Relaxed structures from a DFT study of hexafluorobutadiene adsorbed on AlN(0001), with NH2 on three in four of the top Al atoms and NH3 on the rest

They can include metastable forms and reference structures, such as a clean host or a free molecule. Learned potentials proposed many of the starting structures, and made any amorphous part.

A slab (Al48C4F6H36N60), relaxed in r2SCAN+rVV10 with the first 57 atoms held:
154
Lattice="10.7517 0 0 -5.3759 9.3113 0 0 0 33" pbc="T T F"
H 1.787 0.009 5
H -0.886 1.552 5
H 1.786 3.095 5
H 7.163 3.113 5
H 4.49 4.656 5
H 1.787 6.216 5
H 7.163 6.199 5
H -0.885 7.759 5
H 1.787 9.303 5
N 7.169 0.002 6.022
N 4.48 1.552 6.023
N 9.854 1.552 6.022
N 1.793 3.106 6.022
N 7.169 3.103 6.022
N -0.896 4.656 6.023
N 4.478 4.656 6.022
N -3.583 6.209 6.023
N 1.793 6.206 6.022
N -0.897 7.76 6.023
N 4.48 7.759 6.023
N -3.583 9.31 6.023
Al 3.621 0.063 6.587
Al 0.896 1.552 6.617
Al 6.199 1.552 6.587
Al 3.62 3.041 6.587
Al -1.755 3.167 6.587
Al 0.823 4.656 6.587
Al 6.272 4.656 6.617
Al -1.755 6.144 6.587
Al 3.62 6.271 6.587
Al 0.896 7.76 6.617
Al 6.199 7.759 6.587
Al 3.621 9.248 6.587
N 3.584 0 8.482
N 8.96 0 8.482
N 0.896 1.552 8.482
N 6.272 1.552 8.482
N -1.792 3.104 8.482
N 3.584 3.104 8.482
N 0.896 4.656 8.482
N 6.272 4.656 8.482
N -1.792 6.207 8.482
N 3.584 6.207 8.482
N -4.48 7.759 8.482
N 0.896 7.759 8.482
Al 1.792 0 9.07
Al 7.168 0 9.07
Al -0.896 1.552 9.07
Al 4.48 1.552 9.07
Al 1.792 3.104 9.07
Al 7.168 3.104 9.07
Al -0.896 4.656 9.07
Al 4.48 4.656 9.07
Al -3.584 6.207 9.07
Al 1.792 6.207 9.07
Al -0.896 7.759 9.07
Al 4.48 7.759 9.07
N 1.791 0.008 10.946
N 7.162 6.203 10.945
N -0.889 7.758 10.946
N -0.892 1.548 10.951
N 4.48 1.554 10.958
N 1.787 3.103 10.951
N 7.169 3.107 10.951
N -0.894 4.654 10.957
N 4.482 4.652 10.951
N 1.794 6.213 10.951
N 4.477 7.759 10.958
N 1.788 9.31 10.952
Al 8.953 0.003 11.569
Al 0.895 1.554 11.584
Al 6.277 1.555 11.567
Al 3.575 3.107 11.568
Al 8.961 3.096 11.564
Al 0.903 4.661 11.567
Al 6.27 4.654 11.58
Al -1.798 6.212 11.55
Al 3.586 6.199 11.568
Al -4.475 7.764 11.552
Al 0.898 7.759 11.582
Al -1.793 9.305 11.554
N -1.782 3.095 13.447
N -1.805 6.211 13.424
N -4.472 7.77 13.426
N -1.79 9.299 13.43
N 0.896 1.554 13.463
N 6.274 1.563 13.452
N 3.564 3.099 13.454
N 0.902 4.675 13.452
N 6.27 4.653 13.457
N 3.598 6.194 13.454
N 0.898 7.759 13.461
N 3.571 9.309 13.454
Al 4.473 1.545 13.974
Al -0.899 4.663 13.964
Al 4.489 7.759 13.973
Al 1.8 0.004 14.066
Al 7.153 0.005 14.092
Al 9.858 1.539 14.092
Al 1.768 3.111 14.089
Al 7.181 3.112 14.082
Al 4.486 4.631 14.084
Al 1.81 6.225 14.086
Al 7.157 6.214 14.053
Al -0.897 7.748 14.059
N 1.873 0.1 15.928
N 6.998 0.051 15.936
N 9.883 1.389 15.935
N 4.416 1.47 15.907
N 1.58 3.17 15.93
N 7.287 3.227 15.927
N 4.538 4.447 15.929
N -0.953 4.746 15.894
N 7.037 6.234 15.912
N 1.945 6.363 15.928
N -0.866 7.642 15.924
N 4.583 7.758 15.906
H 1.03 0.577 16.244
H 5.202 0.887 16.222
H 3.511 1.028 16.179
H -1.851 4.345 16.197
H 7.075 5.263 16.221
H -0.895 5.75 16.165
H 5.418 7.199 16.182
H -0.035 8.145 16.237
H 4.693 8.733 16.214
H 4.509 2.417 16.282
H -0.178 4.199 16.277
H 3.715 7.366 16.279
H 7.168 0.907 16.441
H 9.047 1.106 16.424
H 7.92 2.632 16.44
H 6.408 3.315 16.42
H 1.774 4.041 16.402
H 3.678 4.198 16.398
H 2.593 5.752 16.404
H -2.924 6.67 16.371
H -1.628 8.145 16.366
H -3.532 8.524 16.418
H -0.366 2.083 16.472
H 1.879 2.402 16.516
H 5.031 5.129 16.491
H 1.123 6.477 16.506
H 1.964 8.569 16.464
F -0.076 5.916 18.728
F -1.934 3.989 18.933
C -1.108 6.71 18.899
F 6.249 3.3 18.965
C 6.604 4.566 18.975
C 7.883 4.955 18.975
F 5.567 5.369 18.99
C -2.379 6.307 19.009
F -0.757 7.97 18.983
F -3.309 7.264 19.163

A slab (Al48C4F6H36N60), relaxed in r2SCAN+rVV10 with the first 57 atoms held:
154
Lattice="10.7517 0 0 -5.3759 9.3113 0 0 0 33" pbc="T T F"
H 1.787 0.009 5
H -0.886 1.552 5
H 1.786 3.095 5
H 7.163 3.113 5
H 4.49 4.656 5
H 1.787 6.216 5
H 7.163 6.199 5
H -0.885 7.759 5
H 1.787 9.303 5
N 7.169 0.002 6.022
N 4.48 1.552 6.023
N 9.854 1.552 6.022
N 1.793 3.106 6.022
N 7.169 3.103 6.022
N -0.896 4.656 6.023
N 4.478 4.656 6.022
N -3.583 6.209 6.023
N 1.793 6.206 6.022
N -0.897 7.76 6.023
N 4.48 7.759 6.023
N -3.583 9.31 6.023
Al 3.621 0.063 6.587
Al 0.896 1.552 6.617
Al 6.199 1.552 6.587
Al 3.62 3.041 6.587
Al -1.755 3.167 6.587
Al 0.823 4.656 6.587
Al 6.272 4.656 6.617
Al -1.755 6.144 6.587
Al 3.62 6.271 6.587
Al 0.896 7.76 6.617
Al 6.199 7.759 6.587
Al 3.621 9.248 6.587
N 3.584 0 8.482
N 8.96 0 8.482
N 0.896 1.552 8.482
N 6.272 1.552 8.482
N -1.792 3.104 8.482
N 3.584 3.104 8.482
N 0.896 4.656 8.482
N 6.272 4.656 8.482
N -1.792 6.207 8.482
N 3.584 6.207 8.482
N -4.48 7.759 8.482
N 0.896 7.759 8.482
Al 1.792 0 9.07
Al 7.168 0 9.07
Al -0.896 1.552 9.07
Al 4.48 1.552 9.07
Al 1.792 3.104 9.07
Al 7.168 3.104 9.07
Al -0.896 4.656 9.07
Al 4.48 4.656 9.07
Al -3.584 6.207 9.07
Al 1.792 6.207 9.07
Al -0.896 7.759 9.07
Al 4.48 7.759 9.07
N 1.79 0.007 10.946
N 7.162 6.203 10.945
N -0.889 7.758 10.946
N -0.892 1.548 10.951
N 4.48 1.554 10.958
N 1.787 3.103 10.951
N 7.168 3.108 10.952
N -0.894 4.654 10.957
N 4.482 4.652 10.951
N 1.794 6.213 10.951
N 4.478 7.759 10.959
N 1.788 9.31 10.951
Al -1.798 6.211 11.55
Al 8.954 0.003 11.569
Al 0.895 1.554 11.583
Al 6.277 1.555 11.566
Al 3.576 3.107 11.568
Al 8.961 3.096 11.564
Al 0.904 4.661 11.566
Al 6.27 4.655 11.58
Al 3.585 6.199 11.569
Al -4.474 7.763 11.553
Al 0.899 7.759 11.582
Al -1.793 9.305 11.552
N -1.782 3.094 13.447
N -1.804 6.211 13.423
N -4.471 7.768 13.428
N -1.79 9.299 13.427
N 0.896 1.554 13.462
N 6.274 1.563 13.451
N 3.564 3.1 13.453
N 0.902 4.675 13.45
N 6.269 4.656 13.458
N 3.597 6.193 13.454
N 0.899 7.759 13.46
N 3.572 9.308 13.454
Al 4.473 1.544 13.972
Al -0.899 4.663 13.962
Al 4.489 7.758 13.974
Al 1.8 0.004 14.065
Al 7.154 0.006 14.093
Al 9.859 1.538 14.091
Al 1.768 3.111 14.088
Al 7.178 3.115 14.078
Al 4.486 4.632 14.088
Al 1.809 6.224 14.086
Al 7.16 6.213 14.061
Al -0.896 7.748 14.053
N 7.002 0.041 15.939
N 1.875 0.1 15.926
N 9.884 1.385 15.934
N 4.419 1.472 15.904
N 1.578 3.168 15.929
N 7.303 3.218 15.923
N 4.535 4.439 15.93
N -0.952 4.744 15.891
N 7.042 6.229 15.922
N 1.941 6.358 15.929
N -0.868 7.65 15.917
N 4.586 7.746 15.906
H 1.029 0.576 16.239
H 5.206 0.892 16.22
H 3.515 1.032 16.179
H -1.853 4.342 16.188
H 7.071 5.262 16.244
H -0.895 5.746 16.166
H 5.42 7.182 16.177
H -0.038 8.158 16.225
H 4.702 8.717 16.22
H 4.511 2.424 16.27
H -0.177 4.194 16.272
H 3.717 7.355 16.28
H -1.634 8.158 16.344
H 9.06 1.077 16.429
H 7.945 2.583 16.373
H 6.434 3.274 16.441
H 1.767 4.037 16.407
H 3.676 4.189 16.399
H 2.589 5.747 16.407
H -2.929 6.671 16.394
H -3.53 8.525 16.416
H 7.177 0.884 16.464
H -0.37 2.077 16.478
H 1.871 2.398 16.515
H 5.053 5.083 16.514
H 1.121 6.48 16.508
H 1.954 8.545 16.455
F 8.759 2.922 18.714
C 7.899 3.891 18.933
C -0.923 7.062 18.903
F 0.314 7.498 18.86
F -1.796 8.038 18.88
F 6.669 3.444 19.041
F -0.196 4.893 18.964
C -1.224 5.762 18.983
C -2.54 5.185 19.058
F 7.203 6.044 19.267

A slab (Al48C4F6H36N60), relaxed in r2SCAN+rVV10 with the first 57 atoms held:
154
Lattice="10.7517 0 0 -5.3759 9.3113 0 0 0 33" pbc="T T F"
H 1.787 0.009 5
H -0.886 1.552 5
H 1.786 3.095 5
H 7.163 3.113 5
H 4.49 4.656 5
H 1.787 6.216 5
H 7.163 6.199 5
H -0.885 7.759 5
H 1.787 9.303 5
N 7.169 0.002 6.022
N 4.48 1.552 6.023
N 9.854 1.552 6.022
N 1.793 3.106 6.022
N 7.169 3.103 6.022
N -0.896 4.656 6.023
N 4.478 4.656 6.022
N -3.583 6.209 6.023
N 1.793 6.206 6.022
N -0.897 7.76 6.023
N 4.48 7.759 6.023
N -3.583 9.31 6.023
Al 3.621 0.063 6.587
Al 0.896 1.552 6.617
Al 6.199 1.552 6.587
Al 3.62 3.041 6.587
Al -1.755 3.167 6.587
Al 0.823 4.656 6.587
Al 6.272 4.656 6.617
Al -1.755 6.144 6.587
Al 3.62 6.271 6.587
Al 0.896 7.76 6.617
Al 6.199 7.759 6.587
Al 3.621 9.248 6.587
N 3.584 0 8.482
N 8.96 0 8.482
N 0.896 1.552 8.482
N 6.272 1.552 8.482
N -1.792 3.104 8.482
N 3.584 3.104 8.482
N 0.896 4.656 8.482
N 6.272 4.656 8.482
N -1.792 6.207 8.482
N 3.584 6.207 8.482
N -4.48 7.759 8.482
N 0.896 7.759 8.482
Al 1.792 0 9.07
Al 7.168 0 9.07
Al -0.896 1.552 9.07
Al 4.48 1.552 9.07
Al 1.792 3.104 9.07
Al 7.168 3.104 9.07
Al -0.896 4.656 9.07
Al 4.48 4.656 9.07
Al -3.584 6.207 9.07
Al 1.792 6.207 9.07
Al -0.896 7.759 9.07
Al 4.48 7.759 9.07
N 1.791 0.007 10.946
N 7.162 6.203 10.945
N -0.888 7.758 10.945
N -0.892 1.548 10.951
N 4.481 1.554 10.958
N 1.788 3.102 10.951
N 7.168 3.108 10.951
N -0.894 4.655 10.957
N 4.483 4.652 10.951
N 1.795 6.213 10.951
N 4.478 7.758 10.959
N 1.788 9.31 10.952
Al -1.798 6.213 11.549
Al 8.953 0.003 11.568
Al 0.895 1.553 11.582
Al 6.278 1.555 11.567
Al 3.577 3.107 11.568
Al 8.96 3.096 11.563
Al 0.905 4.662 11.563
Al 6.27 4.654 11.582
Al 3.586 6.199 11.569
Al -4.474 7.763 11.554
Al 0.898 7.759 11.584
Al -1.792 9.305 11.554
N -1.783 3.095 13.446
N 0.904 4.675 13.446
N -1.805 6.214 13.422
N -4.47 7.769 13.43
N -1.789 9.299 13.429
N 0.895 1.553 13.46
N 6.276 1.564 13.452
N 3.566 3.099 13.454
N 6.27 4.655 13.461
N 3.598 6.193 13.456
N 0.899 7.759 13.464
N 3.572 9.307 13.452
Al 4.476 1.544 13.972
Al -0.899 4.666 13.952
Al 4.49 7.758 13.973
Al 1.802 0.005 14.067
Al 7.156 0.005 14.093
Al 9.856 1.538 14.088
Al 1.767 3.11 14.078
Al 7.179 3.114 14.085
Al 4.486 4.631 14.091
Al 1.809 6.224 14.089
Al 7.16 6.214 14.06
Al -0.897 7.749 14.064
N 7.011 0.048 15.937
N 1.883 0.105 15.928
N 9.899 1.395 15.931
N 4.433 1.462 15.903
N 1.58 3.166 15.925
N 7.312 3.22 15.929
N 4.547 4.444 15.933
N -0.927 4.747 15.876
N 7.047 6.222 15.922
N 1.952 6.348 15.932
N -0.85 7.626 15.924
N 4.589 7.755 15.905
H 5.224 0.878 16.208
H 3.531 1.018 16.18
H -0.145 4.191 16.234
H -1.822 4.345 16.185
H 7.089 5.246 16.218
H -0.863 5.752 16.156
H 5.42 7.191 16.18
H -0.02 8.118 16.249
H 4.704 8.729 16.212
H 1.034 0.568 16.25
H 4.529 2.411 16.275
H 3.72 7.368 16.281
H 7.202 0.895 16.45
H -0.317 2.082 16.447
H 7.969 2.615 16.397
H 1.834 4.04 16.366
H 3.708 4.197 16.438
H 2.627 5.757 16.397
H -2.921 6.657 16.393
H -1.609 8.085 16.413
H -3.503 8.526 16.412
H 9.087 1.115 16.459
H 1.936 2.4 16.483
H 6.456 3.288 16.465
H 5.093 5.08 16.5
H 1.141 6.451 16.527
H 1.965 8.555 16.455
F 8.592 2.627 18.893
F 6.659 4.457 18.916
F -0.088 5.519 18.93
F 0.456 2.034 19.026
C 0.585 3.336 18.988
F 1.846 3.711 18.976
C -1.83 3.93 18.959
C -0.42 4.219 18.975
C 7.92 4.816 18.967
F -2.687 6.116 19.038

A slab (Al48C4F6H36N60), relaxed in r2SCAN+rVV10 with the first 57 atoms held:
154
Lattice="10.7517 0 0 -5.3759 9.3113 0 0 0 33" pbc="T T F"
H 1.787 0.009 5
H -0.886 1.552 5
H 1.786 3.095 5
H 7.163 3.113 5
H 4.49 4.656 5
H 1.787 6.216 5
H 7.163 6.199 5
H -0.885 7.759 5
H 1.787 9.303 5
N 7.169 0.002 6.022
N 4.48 1.552 6.023
N 9.854 1.552 6.022
N 1.793 3.106 6.022
N 7.169 3.103 6.022
N -0.896 4.656 6.023
N 4.478 4.656 6.022
N -3.583 6.209 6.023
N 1.793 6.206 6.022
N -0.897 7.76 6.023
N 4.48 7.759 6.023
N -3.583 9.31 6.023
Al 3.621 0.063 6.587
Al 0.896 1.552 6.617
Al 6.199 1.552 6.587
Al 3.62 3.041 6.587
Al -1.755 3.167 6.587
Al 0.823 4.656 6.587
Al 6.272 4.656 6.617
Al -1.755 6.144 6.587
Al 3.62 6.271 6.587
Al 0.896 7.76 6.617
Al 6.199 7.759 6.587
Al 3.621 9.248 6.587
N 3.584 0 8.482
N 8.96 0 8.482
N 0.896 1.552 8.482
N 6.272 1.552 8.482
N -1.792 3.104 8.482
N 3.584 3.104 8.482
N 0.896 4.656 8.482
N 6.272 4.656 8.482
N -1.792 6.207 8.482
N 3.584 6.207 8.482
N -4.48 7.759 8.482
N 0.896 7.759 8.482
Al 1.792 0 9.07
Al 7.168 0 9.07
Al -0.896 1.552 9.07
Al 4.48 1.552 9.07
Al 1.792 3.104 9.07
Al 7.168 3.104 9.07
Al -0.896 4.656 9.07
Al 4.48 4.656 9.07
Al -3.584 6.207 9.07
Al 1.792 6.207 9.07
Al -0.896 7.759 9.07
Al 4.48 7.759 9.07
N 1.791 0.007 10.945
N 7.163 6.203 10.946
N -0.889 7.757 10.945
N -0.893 1.55 10.951
N 4.481 1.555 10.957
N 1.787 3.104 10.95
N 7.169 3.109 10.952
N -0.894 4.655 10.958
N 4.484 4.652 10.951
N 1.794 6.213 10.951
N 4.478 7.759 10.957
N 1.787 9.31 10.952
Al 8.953 0.004 11.566
Al 0.895 1.555 11.579
Al 6.278 1.557 11.567
Al 3.576 3.107 11.566
Al 8.96 3.098 11.567
Al 0.902 4.662 11.567
Al 6.271 4.655 11.583
Al -1.798 6.212 11.554
Al 3.585 6.199 11.567
Al -4.474 7.762 11.551
Al 0.898 7.759 11.583
Al -1.791 9.305 11.55
N -1.805 6.213 13.43
N -4.471 7.768 13.425
N -1.787 9.3 13.424
N 0.895 1.556 13.456
N 6.275 1.565 13.451
N -1.783 3.097 13.451
N 3.565 3.1 13.452
N 0.902 4.676 13.453
N 6.271 4.656 13.463
N 3.597 6.193 13.452
N 0.897 7.759 13.463
N 3.572 9.308 13.45
Al 1.803 0.007 14.048
Al 4.475 1.545 13.969
Al -0.899 4.665 13.973
Al 4.488 7.758 13.967
Al 7.154 0.006 14.09
Al 9.858 1.539 14.085
Al 1.768 3.112 14.084
Al 7.179 3.114 14.091
Al 4.486 4.632 14.085
Al 1.809 6.225 14.087
Al 7.159 6.215 14.065
Al -0.897 7.751 14.066
N 1.864 0.092 15.911
N 7.001 0.056 15.932
N 9.897 1.386 15.928
N 4.423 1.464 15.901
N 1.582 3.157 15.926
N 7.297 3.22 15.934
N 4.531 4.44 15.928
N -0.941 4.75 15.904
N 7.037 6.235 15.929
N 1.949 6.36 15.93
N -0.857 7.639 15.927
N 4.574 7.75 15.899
H 0.991 0.542 16.193
H 5.216 0.883 16.208
H 3.525 1.02 16.177
H -1.84 4.36 16.215
H 7.054 5.265 16.242
H -0.872 5.754 16.178
H 5.409 7.19 16.176
H -0.033 8.145 16.248
H 4.678 8.725 16.208
H 4.515 2.413 16.274
H -0.168 4.194 16.279
H 3.701 7.357 16.264
H -3.556 8.488 16.343
H 7.191 0.915 16.426
H 9.069 1.105 16.43
H 7.957 2.639 16.431
H 1.784 4.019 16.412
H 3.673 4.182 16.396
H 2.59 5.74 16.405
H -2.924 6.654 16.405
H -1.625 8.098 16.404
H -0.351 2.089 16.453
H 1.883 2.379 16.498
H 6.44 3.312 16.464
H 5.041 5.092 16.509
H 1.129 6.491 16.507
H 1.974 8.58 16.464
F 3.533 9.123 18.53
F 2.502 1.396 18.846
F -3.217 8.558 18.823
C 1.614 0.435 18.901
C 0.307 0.646 19.073
F -0.127 1.924 19.106
C 4.679 8.942 19.224
F 3.87 6.89 19.978
C 4.774 7.839 19.968
F 5.79 7.562 20.748

A slab (Al48C4F6H36N60), relaxed in r2SCAN+rVV10 with the first 57 atoms held:
154
Lattice="10.7517 0 0 -5.3759 9.3113 0 0 0 33" pbc="T T F"
H 1.787 0.009 5
H -0.886 1.552 5
H 1.786 3.095 5
H 7.163 3.113 5
H 4.49 4.656 5
H 1.787 6.216 5
H 7.163 6.199 5
H -0.885 7.759 5
H 1.787 9.303 5
N 7.169 0.002 6.022
N 4.48 1.552 6.023
N 9.854 1.552 6.022
N 1.793 3.106 6.022
N 7.169 3.103 6.022
N -0.896 4.656 6.023
N 4.478 4.656 6.022
N -3.583 6.209 6.023
N 1.793 6.206 6.022
N -0.897 7.76 6.023
N 4.48 7.759 6.023
N -3.583 9.31 6.023
Al 3.621 0.063 6.587
Al 0.896 1.552 6.617
Al 6.199 1.552 6.587
Al 3.62 3.041 6.587
Al -1.755 3.167 6.587
Al 0.823 4.656 6.587
Al 6.272 4.656 6.617
Al -1.755 6.144 6.587
Al 3.62 6.271 6.587
Al 0.896 7.76 6.617
Al 6.199 7.759 6.587
Al 3.621 9.248 6.587
N 3.584 0 8.482
N 8.96 0 8.482
N 0.896 1.552 8.482
N 6.272 1.552 8.482
N -1.792 3.104 8.482
N 3.584 3.104 8.482
N 0.896 4.656 8.482
N 6.272 4.656 8.482
N -1.792 6.207 8.482
N 3.584 6.207 8.482
N -4.48 7.759 8.482
N 0.896 7.759 8.482
Al 1.792 0 9.07
Al 7.168 0 9.07
Al -0.896 1.552 9.07
Al 4.48 1.552 9.07
Al 1.792 3.104 9.07
Al 7.168 3.104 9.07
Al -0.896 4.656 9.07
Al 4.48 4.656 9.07
Al -3.584 6.207 9.07
Al 1.792 6.207 9.07
Al -0.896 7.759 9.07
Al 4.48 7.759 9.07
N -0.887 1.551 10.948
N 7.164 3.102 10.946
N 7.164 6.211 10.947
N -0.89 7.759 10.95
N 1.79 9.301 10.948
N 1.79 0.009 10.95
N 4.478 1.552 10.956
N 1.79 3.104 10.95
N -0.903 4.657 10.953
N 4.487 4.655 10.959
N 1.789 6.206 10.952
N 4.48 7.76 10.956
Al 8.958 0.006 11.562
Al 6.276 1.543 11.561
Al 0.899 1.558 11.588
Al 3.579 3.104 11.563
Al 8.956 3.095 11.558
Al 0.889 4.653 11.556
Al 6.287 4.657 11.572
Al -1.798 6.215 11.566
Al 3.581 6.209 11.559
Al -4.474 7.768 11.568
Al 0.896 7.753 11.585
Al -1.794 9.305 11.563
N 8.96 0.008 13.439
N 6.272 1.524 13.438
N 8.95 3.09 13.428
N 0.868 4.651 13.44
N -1.806 6.219 13.443
N 3.58 6.204 13.45
N -4.479 7.787 13.448
N -1.788 9.305 13.442
N 0.909 1.581 13.47
N 3.579 3.111 13.457
N 6.299 4.656 13.451
N 0.904 7.73 13.467
Al 4.479 1.546 13.982
Al -0.931 4.654 13.993
Al 4.519 4.661 14.002
Al 4.475 7.77 13.989
Al 1.805 0.028 14.084
Al -0.889 1.558 14.075
Al 1.775 3.148 14.096
Al 7.161 3.083 14.073
Al -3.595 6.227 14.104
Al 1.777 6.16 14.07
Al -0.89 7.754 14.079
Al 1.802 9.283 14.08
N 1.948 0.212 15.909
N -0.8 1.431 15.921
N 4.613 1.5 15.922
N 7.185 2.994 15.896
N -1.214 4.619 15.893
N 4.428 4.653 15.884
N 1.762 6.109 15.925
N 7.04 6.325 15.919
N 4.563 7.826 15.925
N -0.833 7.89 15.932
N 1.93 9.104 15.909
N 1.852 3.208 15.968
H -2.06 4.01 16.034
H 3.725 3.936 16.071
H 1.824 7.12 16.145
H 4.678 0.487 16.164
H 5.474 1.997 16.191
H 1.973 2.204 16.178
H 3.937 5.494 16.165
H 5.402 7.28 16.195
H 4.67 8.836 16.164
H 0.016 1.879 16.317
H 7.354 2.075 16.286
H -1.468 5.533 16.258
H 8.092 0.177 16.413
H 9.186 1.853 16.432
H -3.502 7.202 16.376
H -0.075 7.382 16.371
H 3.755 7.496 16.442
H -1.66 7.558 16.413
H -2.645 9.142 16.417
H 1.154 0.241 16.532
H 3.84 1.883 16.458
H -0.503 4.226 16.507
H 1.134 9.09 16.529
H 6.789 3.577 16.647
H 6.859 5.624 16.637
H 5.198 4.545 16.71
C 1.731 5.467 17.134
C 1.74 3.866 17.202
F 0.442 3.531 17.787
F 5.96 4.462 17.776
F 0.652 5.902 17.902
F 2.811 5.927 17.925
C 2.736 3.367 18.226
H 3.661 3.901 18.4
F 1.547 1.419 18.845
C 2.579 2.238 18.901
F 3.474 1.758 19.738
